Relaxed surfaces of TaO2 (P42/mnm)

Miller indices refer to the conventional cell with roughly a = 5.0 Å, c = 2.9 Å. A slab's termination, or an adsorbate's site, needn't be the most stable one. Unless it was free, the lattice is the bulk crystal's, which may come from another functional.

A (110) slab (12 O and 6 Ta atoms), relaxed in RPBE:
18
Lattice="2.8985 0 0 0 7.1025 0 0 0 25.0281" pbc="T T F"
O 0 0 7.607
O 1.449 2.084 8.764
O 1.449 5.019 8.764
Ta 1.449 0 8.852
Ta 0 3.551 9.083
O 0 0 10.377
O 0 3.551 10.973
Ta 0 0 12.514
O 1.449 1.519 12.514
Ta 1.449 3.551 12.514
O 1.449 5.584 12.514
O 0 3.551 14.055
O 0 0 14.651
Ta 0 3.551 15.945
Ta 1.449 0 16.176
O 1.449 2.084 16.264
O 1.449 5.019 16.264
O 0 0 17.421

A (110) slab with S added as an adsorbate (36 O, 1 S and 18 Ta atoms), relaxed in RPBE with the first 33 atoms held:
55
Lattice="2.8985 7.1025 0 -8.6954 0 0 0 0 25.0281" pbc="T T F"
O -5.797 0 6.357
O -2.898 0 6.357
O 0 0 6.357
O -7.246 2.084 7.514
O -4.348 2.084 7.514
O -1.449 2.084 7.514
O -4.348 5.019 7.514
O -1.449 5.019 7.514
O 1.449 5.019 7.514
Ta -7.246 0 7.602
Ta -4.348 0 7.602
Ta -1.449 0 7.602
Ta -5.797 3.551 7.833
Ta -2.898 3.551 7.833
Ta 0 3.551 7.833
O -5.797 0 9.127
O -2.898 0 9.127
O 0 0 9.127
O -5.797 3.551 9.723
O -2.898 3.551 9.723
O 0 3.551 9.723
Ta -5.797 0 11.264
Ta -2.898 0 11.264
Ta 0 0 11.264
O -7.246 1.519 11.264
O -4.348 1.519 11.264
O -1.449 1.519 11.264
Ta -4.348 3.551 11.264
Ta -1.449 3.551 11.264
Ta 1.449 3.551 11.264
O -4.348 5.584 11.264
O -1.449 5.584 11.264
O 1.449 5.584 11.264
O -5.82 3.526 12.819
O -2.86 3.572 12.787
O -0.015 3.556 12.772
O -2.922 0.022 13.292
O -5.836 0.077 13.342
O -5.736 6.971 13.342
O -1.445 1.966 14.452
O -1.459 5.172 14.529
Ta -5.92 3.513 14.711
Ta -1.445 0.055 14.769
Ta -0.015 3.542 14.783
Ta -1.451 7.092 14.788
O -7.255 1.987 14.895
Ta -2.736 3.545 14.853
O 1.459 5.04 14.877
Ta -4.352 6.998 14.909
O -4.344 2.216 14.981
O -4.35 4.883 14.989
O -2.889 0.052 16.011
O -2.863 7.058 16.08
O 2.859 7.091 16.072
S -1.379 3.521 16.861

A (110) slab (36 O and 18 Ta atoms), relaxed in RPBE with the first 33 atoms held:
54
Lattice="2.8985 7.1025 0 -8.6954 0 0 0 0 25.0281" pbc="T T F"
O -5.797 0 6.357
O -2.898 0 6.357
O 0 0 6.357
O -7.246 2.084 7.514
O -4.348 2.084 7.514
O -1.449 2.084 7.514
O -4.348 5.019 7.514
O -1.449 5.019 7.514
O 1.449 5.019 7.514
Ta -7.246 0 7.602
Ta -4.348 0 7.602
Ta -1.449 0 7.602
Ta -5.797 3.551 7.833
Ta -2.898 3.551 7.833
Ta 0 3.551 7.833
O -5.797 0 9.127
O -2.898 0 9.127
O 0 0 9.127
O -5.797 3.551 9.723
O -2.898 3.551 9.723
O 0 3.551 9.723
Ta -5.797 0 11.264
Ta -2.898 0 11.264
Ta 0 0 11.264
O -7.246 1.519 11.264
O -4.348 1.519 11.264
O -1.449 1.519 11.264
Ta -4.348 3.551 11.264
Ta -1.449 3.551 11.264
Ta 1.449 3.551 11.264
O -4.348 5.584 11.264
O -1.449 5.584 11.264
O 1.449 5.584 11.264
O -5.823 3.541 12.821
O -2.869 3.556 12.818
O -0.002 3.553 12.783
O -2.914 0.041 13.37
O -5.778 7.046 13.373
O -2.901 7.098 13.377
Ta -5.959 3.504 14.717
Ta -0.005 3.545 14.711
Ta -2.731 3.585 14.719
Ta -4.346 0.104 14.888
O -7.258 1.96 14.893
O -1.449 2.022 14.886
O -1.438 5.134 14.889
O 1.45 5.059 14.901
Ta -4.349 6.983 14.891
Ta 1.45 7.094 14.88
O -4.344 2.216 15.003
O -4.355 4.873 15.002
O -2.898 0.05 16.139
O -5.798 7.039 16.142
O -2.898 7.093 16.139
